Relaxed structures: P21/c XeF4(11-1) on R-3m GeSb2Te4(0001)

3 cells of XeF4(11-1) on 8 of GeSb2Te4(0001), with [011] along [1-210]; the film is strained by +3.0% and −4.1% in the plane and +0.4% along its normal. The learned potential PET-MAD placed the film on the substrate, for up to three pairs of terminations. DFT then relaxed up to 6 Å on each side of the interface, with the rest of the substrate held and the rest of the film rigid, and the same atoms of each slab alone.

The interface (120 F, 16 Ge, 32 Sb, 64 Te and 30 Xe atoms), relaxed in r2SCAN+rVV10:
262
Lattice="8.5197 0 0 0 14.7565 0 0 0 57.6" pbc="T T F"
Te 0.002 2.46 6.588
Te 4.262 2.46 6.588
Te 2.132 6.149 6.588
Te 6.392 6.149 6.588
Te 0.002 9.838 6.588
Te 4.262 9.838 6.588
Te 2.132 13.527 6.588
Te 6.392 13.527 6.588
Sb 2.136 1.232 8.287
Sb 6.395 1.232 8.287
Sb 0.006 4.921 8.287
Sb 4.265 4.921 8.287
Sb 2.136 8.61 8.287
Sb 6.395 8.61 8.287
Sb 0.006 12.299 8.287
Sb 4.265 12.299 8.287
Te 0.001 0.002 10.297
Te 4.261 0.002 10.297
Te 2.131 3.692 10.297
Te 6.391 3.692 10.297
Te 0.001 7.381 10.297
Te 4.261 7.381 10.297
Te 2.131 11.07 10.297
Te 6.391 11.07 10.297
Ge 0 2.459 11.954
Ge 4.26 2.459 11.954
Ge 2.13 6.149 11.954
Ge 6.39 6.149 11.954
Ge 0 9.838 11.954
Ge 4.26 9.838 11.954
Ge 2.13 13.527 11.954
Ge 6.39 13.527 11.954
Te 2.13 1.23 13.643
Te 6.39 1.23 13.643
Te 0 4.919 13.643
Te 4.26 4.919 13.643
Te 2.13 8.608 13.643
Te 6.39 8.608 13.643
Te 0 12.297 13.643
Te 4.26 12.297 13.643
Sb 0 0 15.651
Sb 4.26 0 15.651
Sb 2.13 3.689 15.651
Sb 6.39 3.689 15.651
Sb 0 7.378 15.651
Sb 4.26 7.378 15.651
Sb 2.13 11.067 15.651
Sb 6.39 11.067 15.651
Te 0 2.459 17.351
Te 4.26 2.459 17.351
Te 2.13 6.149 17.351
Te 6.39 6.149 17.351
Te 0 9.838 17.351
Te 4.26 9.838 17.351
Te 2.13 13.527 17.351
Te 6.39 13.527 17.351
Te 2.13 1.23 20.307
Te 6.39 1.23 20.307
Te 0 4.919 20.307
Te 4.26 4.919 20.307
Te 2.13 8.608 20.307
Te 6.39 8.608 20.307
Te 0 12.297 20.307
Te 4.26 12.297 20.307
Sb 0 0 22.007
Sb 4.26 0 22.007
Sb 2.13 3.689 22.007
Sb 6.39 3.689 22.007
Sb 0 7.378 22.007
Sb 4.26 7.378 22.007
Sb 2.13 11.067 22.007
Sb 6.39 11.067 22.007
Te 0 2.459 24.015
Te 4.26 2.459 24.015
Te 2.13 6.149 24.015
Te 6.39 6.149 24.015
Te 0 9.838 24.015
Te 4.26 9.838 24.015
Te 2.13 13.527 24.015
Te 6.39 13.527 24.015
Ge 2.13 1.23 25.704
Ge 6.39 1.23 25.704
Ge 0 4.919 25.704
Ge 4.26 4.919 25.704
Ge 2.13 8.608 25.704
Ge 6.39 8.608 25.704
Ge 0 12.297 25.704
Ge 4.26 12.297 25.704
Te 4.246 7.362 27.341
Te 2.131 3.674 27.382
Te 6.384 3.652 27.358
Te 0.013 7.37 27.367
Te 2.123 11.07 27.366
Te 6.399 11.064 27.372
Te 4.255 14.743 27.387
Te 8.514 14.742 27.381
Sb 6.374 6.132 29.332
Sb 4.232 9.826 29.327
Sb 8.492 9.831 29.349
Sb 4.25 2.461 29.402
Sb 8.512 2.46 29.39
Sb 2.124 6.151 29.358
Sb 2.111 13.531 29.385
Sb 6.368 13.525 29.394
Te 8.483 4.944 31.032
Te 2.145 8.608 31.036
Te 6.358 8.556 30.997
Te 4.238 12.224 31.046
Te 2.116 1.227 31.097
Te 6.393 1.227 31.093
Te 4.296 4.928 31.066
Te 8.506 12.264 31.065
F 1.909 4.576 33.337
F 7.865 9.695 33.421
F 4.494 14.556 33.365
F 6.547 12.662 33.584
F 3.8 2.616 33.728
F 8.145 2.541 33.78
F 0.877 7.444 33.793
F 5.196 7.188 33.895
F 2.297 12.223 33.9
F 4.458 9.881 34.005
F 1.506 0.14 34.182
F 7.264 5.178 34.171
Xe 6.616 3.399 34.701
Xe 3.728 8.201 34.723
Xe 2.347 3.376 34.83
Xe 0.82 13.167 34.812
Xe 5.084 13.311 34.765
Xe 8.003 8.349 34.852
F 5.935 1.627 35.203
F 2.979 6.503 35.367
F 0.072 11.455 35.415
F 2.269 9.246 35.535
F 5.103 4.291 35.599
F 7.866 14.138 35.682
F 0.876 4.214 35.84
F 6.537 9.23 35.83
F 3.628 14.04 35.879
F 5.605 12.066 36.205
F 2.762 2.155 36.326
F 8.224 7.041 36.314
F 8.27 1.895 36.893
F 5.394 6.808 36.899
F 2.564 11.718 36.894
F 7.209 4.768 37.473
F 4.383 9.73 37.451
F 1.54 14.631 37.473
F 3.096 4.86 37.584
F 0.264 9.779 37.601
F 5.929 14.719 37.559
F 5.146 2.601 37.929
F 2.281 7.534 37.93
F 7.988 12.457 37.988
Xe 0.172 0.845 38.493
Xe 4.425 0.855 38.457
Xe 1.584 5.773 38.457
Xe 5.846 5.754 38.489
Xe 3.012 10.679 38.492
Xe 7.273 10.695 38.473
F 0.909 4.003 38.969
F 6.589 8.922 38.969
F 3.749 13.841 38.969
F 2.917 1.776 39.324
F 0.077 6.694 39.324
F 5.757 11.613 39.324
F 7.316 1.833 39.487
F 4.476 6.752 39.487
F 1.636 11.671 39.487
F 6.322 4.698 40.077
F 3.482 9.616 40.077
F 0.642 14.535 40.077
F 3.361 4.37 40.537
F 0.521 9.289 40.537
F 6.2 14.208 40.537
F 5.209 2.317 41.132
F 2.369 7.236 41.132
F 8.049 12.155 41.132
F 1.085 2.37 41.286
F 6.765 7.289 41.286
F 3.925 12.208 41.286
F 3.091 0.153 41.645
F 0.251 5.072 41.645
F 5.931 9.991 41.645
Xe 3.805 3.289 42.125
Xe 8.067 3.292 42.123
Xe 0.965 8.208 42.125
Xe 5.227 8.211 42.123
Xe 2.387 13.13 42.123
Xe 6.645 13.127 42.125
F 7.359 1.515 42.605
F 4.519 6.434 42.605
F 1.679 11.352 42.605
F 6.527 4.206 42.96
F 3.688 9.125 42.96
F 0.848 14.044 42.96
F 2.406 4.264 43.123
F 8.086 9.183 43.123
F 5.246 14.102 43.123
F 4.252 2.21 43.713
F 1.412 7.128 43.713
F 7.092 12.047 43.713
F 1.291 1.882 44.173
F 6.971 6.801 44.173
F 4.131 11.72 44.173
F 0.3 4.748 44.767
F 5.98 9.667 44.767
F 3.14 14.585 44.767
F 4.695 4.801 44.921
F 1.855 9.72 44.921
F 7.535 14.639 44.921
F 6.702 2.584 45.281
F 3.862 7.503 45.281
F 1.022 12.421 45.281
Xe 1.736 0.793 45.769
Xe 6.009 0.801 45.791
Xe 3.169 5.72 45.791
Xe 7.415 5.712 45.769
Xe 0.329 10.639 45.791
Xe 4.576 10.631 45.769
F 2.472 3.941 46.292
F 8.152 8.86 46.292
F 5.312 13.779 46.292
F 4.492 1.713 46.678
F 1.652 6.632 46.678
F 7.332 11.551 46.678
F 0.337 1.703 46.842
F 6.017 6.621 46.842
F 3.177 11.54 46.842
F 7.879 4.637 47.355
F 5.039 9.556 47.355
F 2.199 14.475 47.355
F 4.69 4.334 48.214
F 1.85 9.253 48.214
F 7.53 14.172 48.214
F 6.708 2.42 48.486
F 3.868 7.339 48.486
F 1.028 12.258 48.486
F 2.509 2.286 48.64
F 8.189 7.204 48.64
F 5.349 12.123 48.64
F 4.558 0.064 48.977
F 1.718 4.982 48.977
F 7.398 9.901 48.977
Xe 1.017 3.22 49.537
Xe 6.697 8.139 49.537
Xe 3.857 13.057 49.537
Xe 5.242 3.078 49.64
Xe 2.402 7.997 49.64
Xe 8.082 12.915 49.64
F 0.371 1.453 50.138
F 6.05 6.372 50.138
F 3.211 11.291 50.138
F 8.047 4.135 50.471
F 5.207 9.054 50.471
F 2.368 13.972 50.471
F 3.775 3.674 50.839
F 0.935 8.593 50.839
F 6.615 13.512 50.839
F 5.841 1.851 51.05
F 3.001 6.77 51.05
F 0.161 11.689 51.05

The strained slab of P21/c XeF4(11-1) alone (120 F and 30 Xe atoms), relaxed in r2SCAN+rVV10:
150
Lattice="8.5197 0 0 0 14.7565 0 0 0 32" pbc="T T F"
F 1.762 4.634 7.112
F 7.436 9.548 7.107
F 4.593 14.471 7.111
F 3.728 2.766 7.433
F 0.881 7.682 7.431
F 6.558 12.598 7.432
F 8.018 2.458 7.706
F 5.176 7.372 7.708
F 2.337 12.293 7.704
F 1.541 0.192 8.046
F 7.222 5.112 8.053
F 4.38 10.03 8.054
Xe 6.533 3.369 8.607
Xe 2.286 3.456 8.568
Xe 3.692 8.286 8.608
Xe 7.96 8.374 8.565
Xe 0.851 13.205 8.602
Xe 5.118 13.292 8.566
F 5.797 1.627 9.128
F 2.955 6.543 9.128
F 0.114 11.465 9.128
F 5.044 4.298 9.49
F 2.203 9.216 9.489
F 7.883 14.134 9.488
F 0.834 4.201 9.669
F 6.506 9.121 9.665
F 3.667 14.041 9.666
F 2.796 2.245 10.036
F 8.464 7.162 10.036
F 5.628 12.083 10.037
F 8.23 1.897 10.792
F 5.388 6.816 10.792
F 2.55 11.738 10.793
F 7.199 4.816 11.332
F 4.359 9.734 11.333
F 1.521 14.656 11.332
F 3.058 4.868 11.442
F 0.213 9.784 11.44
F 5.899 14.707 11.442
F 5.102 2.58 11.823
F 2.263 7.5 11.822
F 7.939 12.418 11.82
Xe 4.386 0.832 12.334
Xe 1.546 5.751 12.334
Xe 7.223 10.669 12.331
Xe 0.141 0.835 12.374
Xe 5.82 5.754 12.374
Xe 2.979 10.67 12.373
F 0.865 3.978 12.847
F 6.545 8.896 12.847
F 3.705 13.815 12.847
F 2.873 1.75 13.202
F 0.033 6.669 13.202
F 5.713 11.588 13.202
F 7.271 1.808 13.365
F 4.431 6.727 13.365
F 1.592 11.646 13.365
F 6.277 4.673 13.955
F 3.438 9.591 13.955
F 0.598 14.51 13.955
F 3.316 4.345 14.415
F 0.476 9.264 14.415
F 6.156 14.183 14.415
F 5.165 2.292 15.01
F 2.325 7.211 15.01
F 8.005 12.13 15.01
F 1.041 2.345 15.163
F 6.721 7.264 15.163
F 3.881 12.183 15.163
F 3.047 0.128 15.523
F 0.207 5.047 15.523
F 5.887 9.966 15.523
Xe 3.761 3.264 16.002
Xe 8.023 3.267 16
Xe 0.921 8.182 16.002
Xe 5.183 8.186 16
Xe 2.343 13.104 16
Xe 6.601 13.101 16.002
F 7.315 1.49 16.482
F 4.475 6.409 16.482
F 1.635 11.327 16.482
F 6.483 4.181 16.837
F 3.643 9.1 16.837
F 0.803 14.019 16.837
F 2.362 4.239 17
F 8.042 9.158 17
F 5.202 14.077 17
F 4.208 2.184 17.59
F 1.368 7.103 17.59
F 7.048 12.022 17.59
F 1.247 1.857 18.05
F 6.927 6.776 18.05
F 4.087 11.695 18.05
F 0.256 4.723 18.645
F 5.936 9.642 18.645
F 3.096 14.56 18.645
F 4.651 4.776 18.799
F 1.811 9.695 18.799
F 7.491 14.614 18.799
F 6.657 2.559 19.158
F 3.818 7.478 19.158
F 0.978 12.396 19.158
Xe 1.692 0.768 19.647
Xe 7.371 5.687 19.647
Xe 4.532 10.606 19.647
Xe 5.965 0.776 19.668
Xe 3.125 5.695 19.668
Xe 0.285 10.614 19.668
F 2.428 3.916 20.169
F 8.108 8.835 20.169
F 5.268 13.754 20.169
F 4.448 1.688 20.556
F 1.608 6.607 20.556
F 7.288 11.525 20.556
F 0.293 1.677 20.719
F 5.973 6.596 20.719
F 3.133 11.515 20.719
F 7.835 4.612 21.232
F 4.995 9.531 21.232
F 2.155 14.45 21.232
F 4.646 4.309 22.092
F 1.806 9.228 22.092
F 7.486 14.146 22.092
F 6.664 2.395 22.363
F 3.824 7.314 22.363
F 0.984 12.233 22.363
F 2.465 2.261 22.518
F 8.145 7.179 22.518
F 5.305 12.098 22.518
F 4.514 0.038 22.854
F 1.674 4.957 22.854
F 7.354 9.876 22.854
Xe 0.973 3.195 23.414
Xe 6.652 8.114 23.414
Xe 3.813 13.032 23.414
Xe 5.198 3.053 23.517
Xe 2.358 7.972 23.517
Xe 8.038 12.89 23.517
F 0.327 1.428 24.015
F 6.006 6.347 24.015
F 3.166 11.266 24.015
F 8.003 4.11 24.348
F 5.163 9.028 24.348
F 2.324 13.947 24.348
F 3.731 3.649 24.716
F 0.891 8.568 24.716
F 6.571 13.486 24.716
F 5.797 1.826 24.928
F 2.957 6.745 24.928
F 0.117 11.664 24.928
